Relaxed structures: Sb(0001) on ZnO(11−20) (wurtzite structure)

The metal film is strained to fit the substrate, and the learned potential PET-MAD placed it. DFT then relaxed the substrate's upper half and the film's two nearest planes, with the rest of the film rigid.

The substrate's slab alone (48 O and 48 Zn atoms), relaxed in r2SCAN+rVV10:
96
Lattice="-11.1723 0 0 5.5862 -10.391 0 0 0 30.6506" pbc="T T F"
O -1.825 -9.733 5.5
O 3.762 -9.733 5.5
O -3.763 -7.137 5.501
O 1.823 -7.137 5.501
O -7.411 -4.538 5.5
O -1.825 -4.538 5.5
O -9.349 -1.941 5.501
O -3.763 -1.941 5.501
Zn -2.074 -7.907 5.732
Zn 3.512 -7.907 5.732
Zn -3.511 -5.309 5.737
Zn 2.075 -5.309 5.737
Zn -7.66 -2.711 5.732
Zn -2.074 -2.711 5.732
Zn -9.097 -0.114 5.737
Zn -3.511 -0.114 5.737
Zn -0.907 -10.369 7.08
Zn 4.679 -10.369 7.08
O -4.639 -9.743 7.119
O 0.947 -9.743 7.119
Zn -4.68 -7.77 7.082
Zn 0.906 -7.77 7.082
O -6.534 -7.146 7.118
O -0.948 -7.146 7.118
Zn -6.493 -5.173 7.08
Zn -0.907 -5.173 7.08
O -4.639 -4.547 7.119
O 0.947 -4.547 7.119
Zn -4.68 -2.575 7.082
Zn 0.906 -2.575 7.082
O -6.534 -1.95 7.118
O -0.948 -1.95 7.118
O -1.862 -9.767 8.748
O 3.724 -9.767 8.748
Zn -1.862 -7.795 8.748
Zn 3.724 -7.795 8.748
O -3.724 -7.169 8.748
O 1.862 -7.169 8.748
Zn -3.724 -5.197 8.748
Zn 1.862 -5.197 8.748
O -7.448 -4.571 8.748
O -1.862 -4.571 8.748
Zn -7.448 -2.6 8.748
Zn -1.862 -2.6 8.748
O -9.31 -1.973 8.748
O -3.724 -1.973 8.748
Zn -9.31 -0.002 8.748
Zn -3.724 -0.002 8.748
Zn -4.667 -7.802 10.335
Zn 0.919 -7.802 10.335
Zn -6.505 -5.205 10.335
Zn -0.919 -5.205 10.335
Zn -4.667 -2.607 10.335
Zn 0.919 -2.607 10.335
Zn -6.505 -0.009 10.335
Zn -0.919 -0.009 10.335
O -4.639 -9.776 10.367
O 0.947 -9.776 10.367
O -6.532 -7.178 10.367
O -0.946 -7.178 10.367
O -4.639 -4.58 10.367
O 0.947 -4.58 10.367
O -6.532 -1.983 10.367
O -0.946 -1.983 10.367
O -1.837 -9.767 11.972
O 3.749 -9.767 11.972
Zn -1.897 -7.798 12.016
Zn 3.689 -7.798 12.016
O -3.747 -7.169 11.971
O 1.84 -7.169 11.971
Zn -3.688 -5.201 12.016
Zn 1.898 -5.201 12.016
O -7.423 -4.571 11.972
O -1.837 -4.571 11.972
Zn -7.483 -2.603 12.016
Zn -1.897 -2.603 12.016
O -9.333 -1.974 11.971
O -3.747 -1.974 11.971
Zn -9.274 -0.005 12.016
Zn -3.688 -0.005 12.016
Zn -4.866 -7.937 13.357
Zn 0.72 -7.937 13.357
Zn -6.303 -5.339 13.357
Zn -0.717 -5.339 13.357
Zn -4.866 -2.741 13.357
Zn 0.72 -2.741 13.357
Zn -6.303 -0.143 13.357
Zn -0.717 -0.143 13.357
O -4.613 -9.763 13.593
O 0.973 -9.763 13.593
O -6.556 -7.165 13.592
O -0.97 -7.165 13.592
O -4.613 -4.567 13.593
O 0.973 -4.567 13.593
O -6.556 -1.969 13.592
O -0.97 -1.969 13.592

The strained film alone (42 Sb atoms), relaxed in r2SCAN+rVV10:
42
Lattice="-11.1723 0 0 5.5862 -10.391 0 0 0 30.6506" pbc="T T F"
Sb -0.61 -9.527 15.666
Sb 3.38 -8.043 15.666
Sb -3.802 -6.559 15.666
Sb 0.188 -5.074 15.666
Sb -6.994 -3.59 15.666
Sb -3.004 -2.105 15.666
Sb -10.186 -0.621 15.666
Sb -3.041 -9.018 17.154
Sb 0.949 -7.533 17.154
Sb -6.233 -6.049 17.154
Sb -2.243 -4.564 17.154
Sb -9.425 -3.08 17.154
Sb -5.435 -1.596 17.154
Sb -1.445 -0.111 17.154
Sb 1.652 -9.925 19.453
Sb -5.53 -8.44 19.453
Sb -1.54 -6.956 19.453
Sb 2.45 -5.471 19.453
Sb -4.732 -3.987 19.453
Sb -0.742 -2.502 19.453
Sb -7.924 -1.018 19.453
Sb -0.742 -9.43 20.963
Sb 3.248 -7.945 20.963
Sb -3.934 -6.461 20.963
Sb 0.056 -4.976 20.963
Sb -7.126 -3.492 20.963
Sb -3.136 -2.008 20.963
Sb -10.318 -0.523 20.963
Sb -3.136 -8.935 23.234
Sb 0.854 -7.45 23.234
Sb -6.328 -5.966 23.234
Sb -2.338 -4.482 23.234
Sb -9.52 -2.997 23.234
Sb -5.53 -1.513 23.234
Sb -1.54 -0.028 23.234
Sb 1.652 -9.925 24.744
Sb -5.53 -8.44 24.744
Sb -1.54 -6.956 24.744
Sb 2.45 -5.471 24.744
Sb -4.732 -3.987 24.744
Sb -0.742 -2.502 24.744
Sb -7.924 -1.018 24.744
